Relaxed point defects in SbNaCs2Br6 (Fm-3m)

Each is one defect in a periodic cell, named by the atoms that it adds and removes. Nearby atoms may have rearranged, and its site needn't be the most stable one. Unless it was free, the lattice is the bulk crystal's, which may come from another functional.

Sb in place of one Na atom (Br30Cs10Na4Sb6, charge +1, atomic moments summing to 0.5 μB), relaxed in r2SCAN+rVV10:
50
Lattice="0 11.2415 0 -11.2415 5.6208 -5.6208 -5.6208 5.6208 11.2415" pbc="T T T"
Cs -8.504 8.378 -2.859
Cs -8.516 14.09 -2.859
Br -11.276 16.861 -2.883
Br -5.779 5.581 -2.788
Br -11.213 11.239 -2.765
Br -5.739 11.253 -2.842
Br -2.834 5.63 -0.167
Br -2.837 11.236 -0.196
Na -11.225 16.852 -0.054
Sb -5.615 5.622 0.003
Na -0.021 5.624 0.027
Br -11.258 8.458 0.02
Br -14.008 11.238 0.005
Sb -11.312 11.234 0.032
Sb -5.626 11.246 -0.028
Br -11.264 14.008 0.028
Br -8.397 5.59 0.135
Br -8.424 11.239 0.12
Br -5.485 8.464 0.172
Br -5.451 14.02 0.212
Br -5.48 5.641 2.782
Cs -2.74 8.388 2.846
Br -11.292 11.229 2.788
Br -5.563 11.234 2.804
Cs -14.04 14.081 2.79
Br -11.239 16.854 2.81
Cs -14.037 19.638 2.791
Cs -2.733 2.86 2.86
Cs -8.45 8.362 2.878
Cs -8.452 14.102 2.883
Sb -11.276 16.857 5.539
Na -5.66 5.626 5.592
Br -11.269 8.393 5.583
Br -5.596 8.47 5.645
Sb -16.795 11.244 5.56
Br -14.117 11.24 5.592
Na -11.209 11.235 5.634
Br -2.833 11.239 5.62
Br -8.386 11.25 5.62
Br -16.831 14.018 5.571
Br -5.586 14.022 5.639
Br -11.287 14.075 5.593
Br -8.485 16.849 5.631
Br -14.039 16.866 5.574
Sb -5.596 11.246 5.672
Br -5.57 5.626 8.431
Cs -8.403 8.494 8.358
Br -5.588 11.252 8.379
Cs -8.398 13.999 8.355
Br -5.594 14.091 11.188

One Na vacancy (Br72Cs24Na11Sb12, charge -1), relaxed in r2SCAN+rVV10:
119
Lattice="-11.2415 0 -11.2415 -11.2415 11.2415 0 11.2415 11.2415 -11.2415" pbc="T T T"
Br -0.003 11.242 -19.701
Cs -8.399 14.083 -19.691
Cs -2.821 14.115 -19.661
Br -5.639 16.847 -19.709
Cs -8.367 19.662 -19.661
Br -5.619 11.251 -19.645
Br -11.226 16.858 -19.645
Br -5.604 8.46 -16.882
Br -8.403 11.226 -16.859
Sb -5.621 11.241 -16.862
Na 0.001 11.242 -16.864
Br -2.838 11.256 -16.865
Br 2.835 11.277 -16.859
Br -11.255 14.079 -16.866
Br 0.035 14.075 -16.866
Br -14.021 16.877 -16.876
Sb -11.241 16.862 -16.862
Na -5.591 16.892 -16.892
Br -11.227 19.645 -16.858
Br -5.637 14.022 -16.842
Br -8.461 16.846 -16.848
Br -2.774 16.844 -16.843
Br -5.639 19.708 -16.847
Cs -8.419 8.367 -14.062
Br -5.622 11.231 -14.079
Br 5.618 11.282 -14.075
Cs -14.115 14.062 -14.063
Cs -2.79 14.083 -14.083
Cs 2.85 14.092 -14.092
Br -11.256 16.865 -14.079
Br 0.035 16.866 -14.075
Cs -8.399 19.691 -14.083
Cs -2.822 19.661 -14.115
Br -5.602 5.635 -14.015
Cs -2.842 8.399 -14.032
Br -11.238 11.24 -14.023
Br 0.001 11.237 -14.024
Cs -8.441 14.042 -14.042
Br -5.636 16.842 -14.022
Br -14.074 5.623 -11.271
Br -16.858 8.409 -11.262
Br 5.62 14.075 -11.281
Br -2.838 16.864 -11.258
Br 2.835 16.86 -11.275
Br -5.62 19.645 -11.251
Br -11.238 2.782 -11.24
Br -5.624 2.831 -11.221
Na -11.241 5.621 -11.241
Br -8.409 5.617 -11.212
Br -2.835 5.621 -11.207
Na -0.001 5.619 -11.24
Br -5.619 8.407 -11.2
Br -11.244 8.459 -11.243
Br 0.001 8.458 -11.245
Br -19.702 11.244 -11.245
Na -16.862 11.241 -11.241
Br -14.022 11.238 -11.237
Sb -11.245 11.237 -11.237
Br -8.46 11.244 -11.245
Na -5.622 11.24 -11.241
Br -2.782 11.24 -11.239
Sb 0 11.241 -11.241
Br 2.782 11.243 -11.243
Na 5.623 11.242 -11.242
Br 8.461 11.238 -11.237
Br -11.239 14.023 -11.24
Br -0.001 14.024 -11.237
Br -5.621 14.079 -11.232
Br -8.403 16.86 -11.225
Sb -5.621 16.862 -11.241
Na 0.001 16.864 -11.242
Br -0.002 19.701 -11.243
Sb -5.622 5.619 -11.135
Br -11.246 11.242 -8.459
Br -0.001 11.244 -8.459
Br -5.605 16.882 -8.46
Cs -8.397 2.843 -8.398
Cs -2.843 2.843 -8.397
Br -11.213 5.619 -8.409
Br -5.625 5.618 -8.425
Br -0.034 5.616 -8.407
Cs -14.097 8.385 -8.385
Cs -8.399 8.397 -8.398
Cs -2.85 8.389 -8.39
Cs 2.791 8.399 -8.399
Cs 8.441 8.439 -8.44
Br -5.618 11.201 -8.408
Br -16.857 11.264 -8.409
Cs -2.842 14.032 -8.399
Cs -8.419 14.062 -8.367
Sb -5.619 0.105 -5.621
Br -5.616 2.816 -5.621
Br -0.025 2.831 -5.621
Sb -11.136 5.622 -5.622
Br -8.427 5.624 -5.626
Br -2.814 5.615 -5.614
Sb -0.105 5.619 -5.619
Br 2.774 5.638 -5.64
Na 5.591 5.59 -5.59
Br -11.214 8.409 -5.62
Br -5.624 8.425 -5.62
Br -0.035 8.407 -5.616
Sb -5.622 11.135 -5.62
Na -11.241 11.241 -5.621
Br -8.409 11.213 -5.617
Br -2.834 11.205 -5.624
Na -0.001 11.24 -5.619
Br -14.074 11.269 -5.624
Br -5.603 14.015 -5.634
Cs 2.856 2.854 -2.855
Cs -2.842 2.843 -2.842
Br -5.616 5.622 -2.816
Br -0.027 5.621 -2.832
Cs -8.397 8.397 -2.843
Cs -2.844 8.397 -2.843
Br -11.237 11.239 -2.782
Br -5.625 11.218 -2.832
Sb -5.619 5.622 -0.106
Sb 0.004 0.004 -0.004
